Relaxed structures from a DFT study of an adlayer of iPr-amd on Ni/Si-terminated NiSi(111)

They can include metastable forms and reference structures, such as a clean host or a free molecule. Learned potentials proposed many of the starting structures, and made any amorphous part.

A slab (C8H17N2Ni56Si64), relaxed in rev-vdW-DF2 with the first 68 atoms held:
147
Lattice="12.7812 0 0 -2.3901 12.0786 0 0 0 27.5" pbc="T T F"
Si 12.391 1.375 6
Si 5.402 4.395 6
Si 11.195 7.415 6
Si 4.207 10.434 6
Ni 7.761 0.351 6.214
Ni 0.773 3.371 6.214
Ni 6.566 6.391 6.214
Ni -0.422 9.41 6.214
Si 2.795 2.331 6.349
Si 8.588 5.351 6.349
Si 1.6 8.37 6.349
Si 7.393 11.39 6.349
Si 8.068 2.721 6.425
Si 1.08 5.741 6.425
Si 6.873 8.76 6.425
Si -0.115 11.78 6.425
Ni 10.09 1.681 6.56
Ni 3.102 4.701 6.56
Ni 8.895 7.721 6.56
Ni 1.907 10.74 6.56
Si 5.46 0.657 6.774
Si 11.253 3.677 6.774
Si 4.265 6.697 6.774
Si 10.058 9.716 6.774
Ni 4.741 2.824 7.511
Ni 10.534 5.844 7.511
Ni 3.546 8.863 7.511
Ni 9.339 11.883 7.511
Ni 1.213 1.257 7.78
Ni 7.007 4.277 7.78
Ni 0.018 7.296 7.78
Ni 5.811 10.316 7.78
Si 7.483 0.404 8.517
Si 0.494 3.424 8.517
Si 6.288 6.443 8.517
Si -0.701 9.463 8.517
Ni 8.646 2.4 8.731
Ni 1.658 5.42 8.731
Ni 7.451 8.439 8.731
Ni 0.463 11.459 8.731
Si 10.668 1.36 8.866
Si 3.16 1.75 8.942
Si 3.68 4.379 8.866
Si 8.953 4.77 8.942
Si 9.473 7.399 8.866
Si 1.965 7.789 8.942
Si 2.485 10.419 8.866
Si 7.758 10.809 8.942
Ni 5.182 0.71 9.077
Ni 10.975 3.73 9.077
Ni 3.987 6.749 9.077
Ni 9.78 9.769 9.077
Si 6.345 2.706 9.291
Si -0.643 5.725 9.291
Si 5.15 8.745 9.291
Si -1.838 11.765 9.291
Ni -0.167 1.853 10.028
Ni 5.627 4.873 10.028
Ni -1.362 7.892 10.028
Ni 4.432 10.912 10.028
Ni 9.087 0.286 10.296
Ni 2.099 3.305 10.296
Ni 7.892 6.325 10.296
Ni 0.903 9.345 10.296
Si 8.368 2.453 11.033
Si 1.38 5.472 11.033
Si 7.173 8.492 11.033
Si 0.185 11.512 11.033
Ni 3.729 1.421 11.221
Ni 9.521 4.441 11.237
Ni 2.535 7.484 11.244
Ni 8.333 10.482 11.218
Si 5.756 0.376 11.408
Si 11.526 3.361 11.418
Si 4.542 6.406 11.412
Si 9.824 6.808 11.447
Si 10.323 9.42 11.41
Si 11.037 0.742 11.502
Si 4.025 3.795 11.494
Si 2.843 9.846 11.47
Ni 6.051 2.744 11.572
Ni -0.939 5.735 11.559
Ni 4.856 8.791 11.584
Ni -2.102 11.778 11.587
Si 0.257 7.735 11.744
Si 1.441 1.732 11.77
Si 7.23 4.743 11.791
Si 6.054 10.783 11.793
Ni 0.688 3.909 12.526
Ni 6.474 6.932 12.538
Ni 7.694 0.889 12.556
Ni -0.556 9.913 12.601
Ni 1.74 11.416 12.817
Ni 9.949 2.288 12.855
Ni 2.95 5.374 12.859
Ni 8.749 8.332 12.856
Si 3.396 1.392 13.612
Si 9.174 4.322 13.639
Si 2.222 7.451 13.639
Si 8.044 10.39 13.622
Ni 11.611 0.394 13.729
Ni 4.506 3.49 13.724
Ni 10.287 6.428 13.664
Ni 3.283 9.545 13.718
Si 6.428 2.339 13.939
Si -0.587 5.292 13.947
Ni -0.114 7.543 13.899
Ni 1.075 1.714 13.954
Si 11.881 2.812 14.034
Ni 6.82 4.618 13.983
Si 4.897 5.876 14.031
Si 5.234 8.406 13.95
Si 10.69 8.717 14.044
Ni 5.65 10.677 13.975
Si -1.395 11.55 14.013
Si 3.701 11.897 13.991
Si 9.357 0.463 14.22
Si 2.294 3.598 14.245
Si 8.078 6.509 14.194
Si 1.057 9.68 14.237
N 10.791 9.466 15.637
C -1.019 10.591 15.727
N 0.386 10.122 15.787
H 8.178 8.486 16.165
H 10.184 6.796 16.432
H 2.744 8.699 16.504
H 1.623 0.438 16.676
H 8.385 10.158 16.744
H 10.357 11.884 16.74
H 1.263 7.76 16.838
H 2.749 11.212 16.792
C -1.364 11.604 16.823
C 10.193 8.938 16.889
C 8.672 9.111 16.927
C 1.034 9.92 17.104
H -1.081 7.381 17.153
C 10.606 7.49 17.175
C 1.858 8.631 17.155
C 1.902 11.123 17.491
H 1.336 12.063 17.458
H 10.605 9.55 17.704
H 0.224 9.81 17.845
H -1.181 11.246 17.848
H 8.28 8.809 17.911
H 10.242 7.185 18.169
H 2.213 8.459 18.182
H 2.311 10.996 18.506

A slab (C8H17N2Ni56Si64), relaxed in rev-vdW-DF2 with the first 68 atoms held:
147
Lattice="12.7812 0 0 -2.3901 12.0786 0 0 0 27.5" pbc="T T F"
Si 12.391 1.375 6
Si 5.402 4.395 6
Si 11.195 7.415 6
Si 4.207 10.434 6
Ni 7.761 0.351 6.214
Ni 0.773 3.371 6.214
Ni 6.566 6.391 6.214
Ni -0.422 9.41 6.214
Si 2.795 2.331 6.349
Si 8.588 5.351 6.349
Si 1.6 8.37 6.349
Si 7.393 11.39 6.349
Si 8.068 2.721 6.425
Si 1.08 5.741 6.425
Si 6.873 8.76 6.425
Si -0.115 11.78 6.425
Ni 10.09 1.681 6.56
Ni 3.102 4.701 6.56
Ni 8.895 7.721 6.56
Ni 1.907 10.74 6.56
Si 5.46 0.657 6.774
Si 11.253 3.677 6.774
Si 4.265 6.697 6.774
Si 10.058 9.716 6.774
Ni 4.741 2.824 7.511
Ni 10.534 5.844 7.511
Ni 3.546 8.863 7.511
Ni 9.339 11.883 7.511
Ni 1.213 1.257 7.78
Ni 7.007 4.277 7.78
Ni 0.018 7.296 7.78
Ni 5.811 10.316 7.78
Si 7.483 0.404 8.517
Si 0.494 3.424 8.517
Si 6.288 6.443 8.517
Si -0.701 9.463 8.517
Ni 8.646 2.4 8.731
Ni 1.658 5.42 8.731
Ni 7.451 8.439 8.731
Ni 0.463 11.459 8.731
Si 10.668 1.36 8.866
Si 3.16 1.75 8.942
Si 3.68 4.379 8.866
Si 8.953 4.77 8.942
Si 9.473 7.399 8.866
Si 1.965 7.789 8.942
Si 2.485 10.419 8.866
Si 7.758 10.809 8.942
Ni 5.182 0.71 9.077
Ni 10.975 3.73 9.077
Ni 3.987 6.749 9.077
Ni 9.78 9.769 9.077
Si 6.345 2.706 9.291
Si -0.643 5.725 9.291
Si 5.15 8.745 9.291
Si -1.838 11.765 9.291
Ni -0.167 1.853 10.028
Ni 5.627 4.873 10.028
Ni -1.362 7.892 10.028
Ni 4.432 10.912 10.028
Ni 9.087 0.286 10.296
Ni 2.099 3.305 10.296
Ni 7.892 6.325 10.296
Ni 0.903 9.345 10.296
Si 8.368 2.453 11.033
Si 1.38 5.472 11.033
Si 7.173 8.492 11.033
Si 0.185 11.512 11.033
Ni 3.729 1.422 11.221
Ni 9.521 4.441 11.237
Ni 2.534 7.484 11.243
Ni 8.333 10.482 11.216
Si 5.756 0.376 11.408
Si 11.526 3.361 11.418
Si 4.542 6.406 11.412
Si 9.824 6.808 11.449
Si 10.323 9.42 11.41
Si 11.037 0.742 11.503
Si 4.025 3.796 11.494
Si 2.843 9.846 11.471
Ni 6.051 2.744 11.572
Ni -0.939 5.735 11.559
Ni 4.856 8.791 11.584
Ni -2.102 11.778 11.588
Si 0.257 7.736 11.744
Si 1.441 1.733 11.771
Si 7.23 4.743 11.791
Si 6.054 10.783 11.792
Ni 0.687 3.91 12.526
Ni 6.473 6.933 12.538
Ni 7.694 0.889 12.556
Ni -0.557 9.915 12.603
Ni 1.739 11.417 12.819
Ni 9.949 2.289 12.856
Ni 2.949 5.375 12.859
Ni 8.749 8.333 12.856
Si 3.397 1.394 13.612
Si 9.174 4.323 13.639
Si 2.221 7.452 13.637
Si 8.044 10.393 13.618
Ni 11.613 0.395 13.731
Ni 4.506 3.492 13.723
Ni 10.286 6.43 13.665
Ni 3.284 9.546 13.719
Si 6.428 2.34 13.939
Si -0.588 5.293 13.947
Ni -0.116 7.545 13.9
Ni 1.075 1.715 13.955
Si 11.881 2.813 14.035
Ni 6.82 4.619 13.982
Si 4.896 5.878 14.031
Si 5.234 8.408 13.95
Si 10.688 8.72 14.048
Ni 5.65 10.678 13.975
Si -1.39 11.552 14.017
Si 3.7 11.899 13.992
Si 9.357 0.465 14.221
Si 2.294 3.6 14.246
Si 8.077 6.51 14.194
Si 1.058 9.679 14.238
N 10.785 9.473 15.639
C -1.015 10.59 15.73
N 0.385 10.11 15.79
H 8.147 8.533 16.146
H 10.123 6.819 16.444
H 2.692 8.604 16.499
H 1.653 0.43 16.68
H 8.373 10.208 16.706
H 1.186 7.703 16.819
H 2.764 11.118 16.836
C -1.346 11.605 16.829
H 10.379 11.901 16.75
C 10.16 8.963 16.887
C 8.642 9.16 16.906
C 1.803 8.554 17.147
C 1.014 9.865 17.109
H -1.143 7.383 17.184
C 10.546 7.511 17.189
C 1.909 11.038 17.526
H 1.365 11.992 17.506
H 10.572 9.575 17.703
H 0.194 9.763 17.84
H 8.235 8.877 17.889
H -1.163 11.243 17.852
H 10.161 7.219 18.179
H 2.15 8.361 18.174
H 2.304 10.883 18.542

A slab (C8H17N2Ni56Si64), relaxed in rev-vdW-DF2 with the first 68 atoms held:
147
Lattice="12.7812 0 0 -2.3901 12.0786 0 0 0 27.5" pbc="T T F"
Si 12.391 1.375 6
Si 5.402 4.395 6
Si 11.195 7.415 6
Si 4.207 10.434 6
Ni 7.761 0.351 6.214
Ni 0.773 3.371 6.214
Ni 6.566 6.391 6.214
Ni -0.422 9.41 6.214
Si 2.795 2.331 6.349
Si 8.588 5.351 6.349
Si 1.6 8.37 6.349
Si 7.393 11.39 6.349
Si 8.068 2.721 6.425
Si 1.08 5.741 6.425
Si 6.873 8.76 6.425
Si -0.115 11.78 6.425
Ni 10.09 1.681 6.56
Ni 3.102 4.701 6.56
Ni 8.895 7.721 6.56
Ni 1.907 10.74 6.56
Si 5.46 0.657 6.774
Si 11.253 3.677 6.774
Si 4.265 6.697 6.774
Si 10.058 9.716 6.774
Ni 4.741 2.824 7.511
Ni 10.534 5.844 7.511
Ni 3.546 8.863 7.511
Ni 9.339 11.883 7.511
Ni 1.213 1.257 7.78
Ni 7.007 4.277 7.78
Ni 0.018 7.296 7.78
Ni 5.811 10.316 7.78
Si 7.483 0.404 8.517
Si 0.494 3.424 8.517
Si 6.288 6.443 8.517
Si -0.701 9.463 8.517
Ni 8.646 2.4 8.731
Ni 1.658 5.42 8.731
Ni 7.451 8.439 8.731
Ni 0.463 11.459 8.731
Si 10.668 1.36 8.866
Si 3.16 1.75 8.942
Si 3.68 4.379 8.866
Si 8.953 4.77 8.942
Si 9.473 7.399 8.866
Si 1.965 7.789 8.942
Si 2.485 10.419 8.866
Si 7.758 10.809 8.942
Ni 5.182 0.71 9.077
Ni 10.975 3.73 9.077
Ni 3.987 6.749 9.077
Ni 9.78 9.769 9.077
Si 6.345 2.706 9.291
Si -0.643 5.725 9.291
Si 5.15 8.745 9.291
Si -1.838 11.765 9.291
Ni -0.167 1.853 10.028
Ni 5.627 4.873 10.028
Ni -1.362 7.892 10.028
Ni 4.432 10.912 10.028
Ni 9.087 0.286 10.296
Ni 2.099 3.305 10.296
Ni 7.892 6.325 10.296
Ni 0.903 9.345 10.296
Si 8.368 2.453 11.033
Si 1.38 5.472 11.033
Si 7.173 8.492 11.033
Si 0.185 11.512 11.033
Ni 3.746 1.448 11.244
Ni 9.515 4.439 11.219
Ni 2.522 7.461 11.229
Ni 8.319 10.486 11.229
Si 5.751 0.368 11.414
Si 11.516 3.386 11.401
Si 4.535 6.403 11.413
Si 10.326 9.416 11.413
Si 11.006 0.785 11.49
Si 4.038 3.811 11.483
Ni -0.956 5.755 11.527
Si 9.815 6.804 11.498
Si 2.834 9.829 11.485
Ni 6.052 2.752 11.591
Ni 4.857 8.78 11.574
Ni -2.131 11.799 11.587
Si 1.471 1.689 11.702
Si 7.239 4.746 11.795
Si 0.233 7.759 11.798
Si 6.031 10.789 11.791
Ni 7.683 0.903 12.546
Ni 6.485 6.922 12.535
Ni -0.507 9.934 12.528
Ni 0.626 3.912 12.619
Ni 1.765 11.397 12.847
Ni 10.004 2.356 12.936
Ni 2.924 5.34 12.862
Ni 8.725 8.346 12.861
Si 9.216 4.396 13.615
Si 2.209 7.416 13.624
Si 7.987 10.397 13.63
Ni 11.481 0.42 13.712
Si 3.41 1.357 13.653
Ni 4.427 3.464 13.743
Ni 10.323 6.493 13.739
Ni 3.326 9.518 13.715
Ni 1.078 1.407 13.831
Si -0.404 5.563 13.797
Si 5.255 8.373 13.941
Si 6.385 2.339 13.964
Ni 6.823 4.608 13.98
Si 4.895 5.853 13.979
Ni -0.123 7.762 14.015
Si 10.668 8.851 14.021
Ni 5.639 10.657 13.983
Si -1.848 11.276 13.973
Si 3.713 11.899 14.03
Si 12.017 2.714 14.098
Si 9.271 0.489 14.224
Si 2.143 3.482 14.224
Si 1.12 9.635 14.234
Si 8.07 6.525 14.265
H 10.197 2.596 15.763
N 12.141 3.194 15.909
H 3.655 4.234 15.936
N 1.665 3.783 15.976
H 2.348 6.33 16.426
C 10.835 2.911 16.605
C 0.468 3.57 16.575
H 10.326 5.036 16.567
C 2.884 4.243 16.733
H 11.417 0.87 17.072
H 9.039 3.966 17.152
C 10.125 4.146 17.18
C 2.827 5.702 17.193
H 3.856 6.067 17.331
H 3.37 2.224 17.379
C 10.874 1.703 17.543
H 9.841 1.368 17.719
C 3.42 3.252 17.768
H 4.48 3.487 17.951
C 0.396 3.713 18.071
H 2.297 5.857 18.143
H 10.387 4.369 18.224
H -0.609 3.967 18.403
H 1.076 4.484 18.432
H 11.326 1.917 18.52
H 0.682 2.759 18.54
H 2.902 3.292 18.735

A slab (C8H17N2Ni56Si64), relaxed in rev-vdW-DF2 with the first 68 atoms held:
147
Lattice="12.7812 0 0 -2.3901 12.0786 0 0 0 27.5" pbc="T T F"
Si 12.391 1.375 6
Si 5.402 4.395 6
Si 11.195 7.415 6
Si 4.207 10.434 6
Ni 7.761 0.351 6.214
Ni 0.773 3.371 6.214
Ni 6.566 6.391 6.214
Ni -0.422 9.41 6.214
Si 2.795 2.331 6.349
Si 8.588 5.351 6.349
Si 1.6 8.37 6.349
Si 7.393 11.39 6.349
Si 8.068 2.721 6.425
Si 1.08 5.741 6.425
Si 6.873 8.76 6.425
Si -0.115 11.78 6.425
Ni 10.09 1.681 6.56
Ni 3.102 4.701 6.56
Ni 8.895 7.721 6.56
Ni 1.907 10.74 6.56
Si 5.46 0.657 6.774
Si 11.253 3.677 6.774
Si 4.265 6.697 6.774
Si 10.058 9.716 6.774
Ni 4.741 2.824 7.511
Ni 10.534 5.844 7.511
Ni 3.546 8.863 7.511
Ni 9.339 11.883 7.511
Ni 1.213 1.257 7.78
Ni 7.007 4.277 7.78
Ni 0.018 7.296 7.78
Ni 5.811 10.316 7.78
Si 7.483 0.404 8.517
Si 0.494 3.424 8.517
Si 6.288 6.443 8.517
Si -0.701 9.463 8.517
Ni 8.646 2.4 8.731
Ni 1.658 5.42 8.731
Ni 7.451 8.439 8.731
Ni 0.463 11.459 8.731
Si 10.668 1.36 8.866
Si 3.16 1.75 8.942
Si 3.68 4.379 8.866
Si 8.953 4.77 8.942
Si 9.473 7.399 8.866
Si 1.965 7.789 8.942
Si 2.485 10.419 8.866
Si 7.758 10.809 8.942
Ni 5.182 0.71 9.077
Ni 10.975 3.73 9.077
Ni 3.987 6.749 9.077
Ni 9.78 9.769 9.077
Si 6.345 2.706 9.291
Si -0.643 5.725 9.291
Si 5.15 8.745 9.291
Si -1.838 11.765 9.291
Ni -0.167 1.853 10.028
Ni 5.627 4.873 10.028
Ni -1.362 7.892 10.028
Ni 4.432 10.912 10.028
Ni 9.087 0.286 10.296
Ni 2.099 3.305 10.296
Ni 7.892 6.325 10.296
Ni 0.903 9.345 10.296
Si 8.368 2.453 11.033
Si 1.38 5.472 11.033
Si 7.173 8.492 11.033
Si 0.185 11.512 11.033
Ni 3.746 1.448 11.245
Ni 9.515 4.439 11.219
Ni 2.522 7.461 11.231
Ni 8.32 10.486 11.229
Si 5.751 0.368 11.414
Si 11.515 3.385 11.403
Si 4.535 6.403 11.413
Si 10.326 9.415 11.414
Si 11.006 0.784 11.49
Si 4.039 3.811 11.48
Ni -0.957 5.754 11.525
Si 9.814 6.804 11.499
Si 2.835 9.829 11.484
Ni 6.053 2.751 11.591
Ni 4.857 8.78 11.574
Ni -2.131 11.798 11.587
Si 1.471 1.689 11.703
Si 7.239 4.746 11.795
Si 0.233 7.758 11.8
Si 6.031 10.789 11.791
Ni 7.683 0.903 12.546
Ni 6.486 6.922 12.536
Ni -0.507 9.932 12.527
Ni 0.627 3.911 12.617
Ni 1.765 11.395 12.847
Ni 10.004 2.354 12.936
Ni 2.925 5.339 12.859
Ni 8.725 8.345 12.862
Si 9.215 4.395 13.615
Si 2.212 7.413 13.63
Si 7.987 10.396 13.63
Ni 11.481 0.418 13.712
Si 3.412 1.354 13.654
Ni 4.427 3.461 13.738
Ni 10.323 6.49 13.74
Ni 3.327 9.517 13.714
Ni 1.08 1.401 13.833
Si -0.401 5.566 13.79
Si 5.258 8.374 13.94
Si 6.386 2.338 13.964
Ni 6.823 4.608 13.979
Si 4.894 5.852 13.977
Ni -0.122 7.762 14.018
Si 10.668 8.849 14.022
Ni 5.64 10.658 13.984
Si -1.85 11.272 13.973
Si 3.713 11.898 14.03
Si 12.02 2.707 14.096
Si 9.271 0.49 14.223
Si 2.145 3.476 14.22
Si 1.122 9.634 14.233
Si 8.07 6.524 14.267
H 10.169 2.691 15.755
N 12.134 3.228 15.893
H 3.636 4.325 15.916
N 1.66 3.81 15.963
C 0.446 3.666 16.547
C 10.829 2.962 16.597
H 10.329 5.086 16.638
H 2.262 6.343 16.619
C 2.88 4.258 16.724
H 11.32 0.872 16.919
H 3.531 2.228 17.116
H 9.065 4.004 17.245
C 10.151 4.18 17.236
C 2.815 5.675 17.299
H 3.842 6.064 17.381
C 10.876 1.71 17.477
H 9.846 1.428 17.744
C 3.442 3.182 17.655
H 4.452 3.485 17.971
C 0.299 4.095 17.982
H -0.014 5.151 18.008
H 10.463 4.371 18.271
H 2.359 5.736 18.296
H 11.438 1.839 18.412
H -0.456 3.508 18.503
H 1.235 4.006 18.529
H 2.846 3.01 18.562

A slab (C8H17N2Ni56Si64), relaxed in rev-vdW-DF2 with the first 68 atoms held:
147
Lattice="12.7812 0 0 -2.3901 12.0786 0 0 0 27.5" pbc="T T F"
Si 12.391 1.375 6
Si 5.402 4.395 6
Si 11.195 7.415 6
Si 4.207 10.434 6
Ni 7.761 0.351 6.214
Ni 0.773 3.371 6.214
Ni 6.566 6.391 6.214
Ni -0.422 9.41 6.214
Si 2.795 2.331 6.349
Si 8.588 5.351 6.349
Si 1.6 8.37 6.349
Si 7.393 11.39 6.349
Si 8.068 2.721 6.425
Si 1.08 5.741 6.425
Si 6.873 8.76 6.425
Si -0.115 11.78 6.425
Ni 10.09 1.681 6.56
Ni 3.102 4.701 6.56
Ni 8.895 7.721 6.56
Ni 1.907 10.74 6.56
Si 5.46 0.657 6.774
Si 11.253 3.677 6.774
Si 4.265 6.697 6.774
Si 10.058 9.716 6.774
Ni 4.741 2.824 7.511
Ni 10.534 5.844 7.511
Ni 3.546 8.863 7.511
Ni 9.339 11.883 7.511
Ni 1.213 1.257 7.78
Ni 7.007 4.277 7.78
Ni 0.018 7.296 7.78
Ni 5.811 10.316 7.78
Si 7.483 0.404 8.517
Si 0.494 3.424 8.517
Si 6.288 6.443 8.517
Si -0.701 9.463 8.517
Ni 8.646 2.4 8.731
Ni 1.658 5.42 8.731
Ni 7.451 8.439 8.731
Ni 0.463 11.459 8.731
Si 10.668 1.36 8.866
Si 3.16 1.75 8.942
Si 3.68 4.379 8.866
Si 8.953 4.77 8.942
Si 9.473 7.399 8.866
Si 1.965 7.789 8.942
Si 2.485 10.419 8.866
Si 7.758 10.809 8.942
Ni 5.182 0.71 9.077
Ni 10.975 3.73 9.077
Ni 3.987 6.749 9.077
Ni 9.78 9.769 9.077
Si 6.345 2.706 9.291
Si -0.643 5.725 9.291
Si 5.15 8.745 9.291
Si -1.838 11.765 9.291
Ni -0.167 1.853 10.028
Ni 5.627 4.873 10.028
Ni -1.362 7.892 10.028
Ni 4.432 10.912 10.028
Ni 9.087 0.286 10.296
Ni 2.099 3.305 10.296
Ni 7.892 6.325 10.296
Ni 0.903 9.345 10.296
Si 8.368 2.453 11.033
Si 1.38 5.472 11.033
Si 7.173 8.492 11.033
Si 0.185 11.512 11.033
Ni 3.735 1.421 11.222
Ni 9.518 4.442 11.219
Ni 2.53 7.464 11.229
Ni 8.303 10.5 11.263
Si 5.763 0.379 11.393
Si 11.545 3.4 11.401
Si 4.539 6.387 11.414
Si 10.325 9.427 11.418
Si 2.832 9.839 11.447
Si 11.023 0.789 11.456
Si 4.033 3.784 11.494
Si 9.812 6.817 11.502
Ni 4.838 8.759 11.532
Ni 6.063 2.741 11.584
Ni -0.941 5.771 11.573
Ni -2.131 11.804 11.578
Si 1.448 1.725 11.788
Si 7.233 4.748 11.799
Si 0.244 7.764 11.792
Si 6.007 10.777 11.869
Ni 0.713 3.913 12.528
Ni 6.488 6.932 12.529
Ni -0.505 9.942 12.534
Ni 7.682 0.918 12.62
Ni 9.95 2.358 12.832
Ni 1.737 11.378 12.829
Ni 2.945 5.346 12.855
Ni 8.73 8.39 12.875
Si 3.43 1.376 13.618
Si 9.199 4.408 13.608
Si 2.217 7.397 13.63
Ni 11.52 0.48 13.681
Ni 4.512 3.491 13.728
Ni 10.302 6.512 13.73
Ni 3.317 9.506 13.653
Si 8.03 10.477 13.651
Si 5.296 8.435 13.841
Si -0.551 5.36 13.938
Si -1.739 11.398 13.946
Si 3.666 11.911 13.912
Ni 1.073 1.601 13.98
Si 6.455 2.399 13.97
Si 11.931 2.847 13.969
Ni 6.839 4.669 13.997
Si 4.892 5.879 14.012
Ni -0.144 7.645 13.984
Si 10.7 8.885 14.032
Si 1.097 9.562 14.237
Ni 5.688 10.785 14.16
Si 9.326 0.644 14.277
Si 2.289 3.533 14.257
Si 8.081 6.575 14.266
H 10.193 2.618 15.765
N 9.091 0.931 16.049
H 4.115 9.534 15.955
N 5.429 11.082 16.127
C 9.816 2.084 16.654
C 8.35 0.03 16.76
H 11.673 0.972 16.842
H 8.006 3.29 16.8
C 4.556 10.085 16.804
H 6.148 8.618 16.936
H 2.892 11.481 16.985
C 11.065 1.67 17.437
C 8.932 3.114 17.367
H 9.478 4.069 17.409
C 3.339 10.646 17.549
H 11.679 2.562 17.635
C 5.363 9.044 17.581
H 2.579 9.852 17.612
H 4.698 8.223 17.893
C 8.144 0.26 18.235
H 7.269 0.909 18.392
H 10.843 1.198 18.405
H 8.673 2.838 18.397
H 5.847 9.448 18.482
H 3.546 10.987 18.57
H 9.009 0.748 18.686
H 5.582 11.399 18.76

A slab (C16H34N4Ni56Si64), relaxed in rev-vdW-DF2 with the first 68 atoms held:
174
Lattice="12.7812 0 0 -2.3901 12.0786 0 0 0 27.5" pbc="T T F"
Si 12.391 1.375 6
Si 5.402 4.395 6
Si 11.195 7.415 6
Si 4.207 10.434 6
Ni 7.761 0.351 6.214
Ni 0.773 3.371 6.214
Ni 6.566 6.391 6.214
Ni -0.422 9.41 6.214
Si 2.795 2.331 6.349
Si 8.588 5.351 6.349
Si 1.6 8.37 6.349
Si 7.393 11.39 6.349
Si 8.068 2.721 6.425
Si 1.08 5.741 6.425
Si 6.873 8.76 6.425
Si -0.115 11.78 6.425
Ni 10.09 1.681 6.56
Ni 3.102 4.701 6.56
Ni 8.895 7.721 6.56
Ni 1.907 10.74 6.56
Si 5.46 0.657 6.774
Si 11.253 3.677 6.774
Si 4.265 6.697 6.774
Si 10.058 9.716 6.774
Ni 4.741 2.824 7.511
Ni 10.534 5.844 7.511
Ni 3.546 8.863 7.511
Ni 9.339 11.883 7.511
Ni 1.213 1.257 7.78
Ni 7.007 4.277 7.78
Ni 0.018 7.296 7.78
Ni 5.811 10.316 7.78
Si 7.483 0.404 8.517
Si 0.494 3.424 8.517
Si 6.288 6.443 8.517
Si -0.701 9.463 8.517
Ni 8.646 2.4 8.731
Ni 1.658 5.42 8.731
Ni 7.451 8.439 8.731
Ni 0.463 11.459 8.731
Si 10.668 1.36 8.866
Si 3.16 1.75 8.942
Si 3.68 4.379 8.866
Si 8.953 4.77 8.942
Si 9.473 7.399 8.866
Si 1.965 7.789 8.942
Si 2.485 10.419 8.866
Si 7.758 10.809 8.942
Ni 5.182 0.71 9.077
Ni 10.975 3.73 9.077
Ni 3.987 6.749 9.077
Ni 9.78 9.769 9.077
Si 6.345 2.706 9.291
Si -0.643 5.725 9.291
Si 5.15 8.745 9.291
Si -1.838 11.765 9.291
Ni -0.167 1.853 10.028
Ni 5.627 4.873 10.028
Ni -1.362 7.892 10.028
Ni 4.432 10.912 10.028
Ni 9.087 0.286 10.296
Ni 2.099 3.305 10.296
Ni 7.892 6.325 10.296
Ni 0.903 9.345 10.296
Si 8.368 2.453 11.033
Si 1.38 5.472 11.033
Si 7.173 8.492 11.033
Si 0.185 11.512 11.033
Ni 3.724 1.437 11.236
Ni 9.529 4.439 11.212
Ni 2.53 7.459 11.215
Ni 8.3 10.501 11.261
Si 5.757 0.38 11.412
Si 11.015 0.8 11.44
Si 11.572 3.412 11.401
Si 4.557 6.407 11.403
Si 10.321 9.412 11.418
Si 4.035 3.807 11.468
Si 9.812 6.812 11.507
Ni 4.831 8.772 11.528
Si 2.822 9.845 11.472
Ni -2.16 11.782 11.529
Ni 6.058 2.747 11.591
Ni -0.934 5.772 11.576
Si 7.238 4.75 11.794
Si 0.244 7.766 11.794
Si 1.422 1.712 11.856
Si 6.004 10.782 11.877
Ni 6.507 6.94 12.529
Ni -0.495 9.942 12.519
Ni 7.686 0.918 12.62
Ni 0.721 3.937 12.604
Ni 9.961 2.372 12.829
Ni 2.963 5.397 12.842
Ni 1.741 11.407 12.849
Ni 8.733 8.396 12.875
Si 3.492 1.447 13.594
Si 9.218 4.44 13.58
Si 2.222 7.457 13.596
Si 8.042 10.488 13.645
Ni 11.521 0.49 13.662
Ni 4.533 3.536 13.706
Ni 10.309 6.534 13.735
Ni 3.324 9.548 13.688
Si 5.294 8.457 13.821
Si -1.745 11.416 13.818
Si -0.539 5.409 13.944
Si 6.452 2.4 13.972
Si 11.93 2.842 13.952
Ni 6.862 4.674 13.992
Si 4.927 5.906 13.99
Ni -0.136 7.688 13.991
Si 10.7 8.901 14.035
Si 3.684 11.919 13.982
Ni 1.171 1.683 14.143
Ni 5.73 10.797 14.179
Si 9.326 0.685 14.277
Si 2.324 3.69 14.263
Si 8.088 6.591 14.291
Si 1.097 9.606 14.279
H 9.412 2.954 15.665
H 2.397 5.882 15.736
H -0.6 11.711 15.848
N 9.089 0.983 16.052
N 1.61 1.646 16.121
N 2.078 3.9 16.054
H 4.738 9.197 16.122
N 5.752 10.96 16.186
H 7.08 8.645 16.547
C 9.351 2.35 16.588
C 2.281 5.254 16.637
C 1.745 0.299 16.732
H 11.515 2.093 16.675
C 1.916 2.75 16.772
H 0.138 5.616 16.78
C 6.223 12.022 16.803
H 3.909 0.463 16.893
H 7.223 2.698 16.916
H 4.421 4.93 16.916
C 5.257 9.765 16.912
H 10.002 12.015 16.853
C 10.707 2.532 17.279
C 8.187 2.949 17.385
H 10.909 3.611 17.378
H 8.278 4.046 17.37
C 3.583 5.425 17.43
C 1.052 5.812 17.361
H 1.155 6.905 17.448
C 6.399 8.863 17.385
C 3.069 0.023 17.455
H 3.819 6.499 17.493
H 0.835 11.012 17.483
C -1.891 11.93 17.498
H 3.464 10.79 17.604
H 5.994 7.904 17.746
H -1.78 10.872 17.783
C 4.163 10.017 17.959
H 3.586 9.086 18.085
H 6.994 9.305 18.198
C 8.673 0.05 18.307
H 10.751 2.094 18.288
C 2.123 2.783 18.264
H 0.319 0.437 18.413
H 8.172 2.628 18.435
H 0.918 5.409 18.376
H 3.104 0.39 18.49
H 3.196 2.744 18.503
H 3.518 5.041 18.458
H 9.445 0.755 18.62
H 7.71 0.389 18.714
H 1.72 3.706 18.689
H 1.626 1.94 18.75
H 6.511 11.156 18.752
H 4.538 10.305 18.949
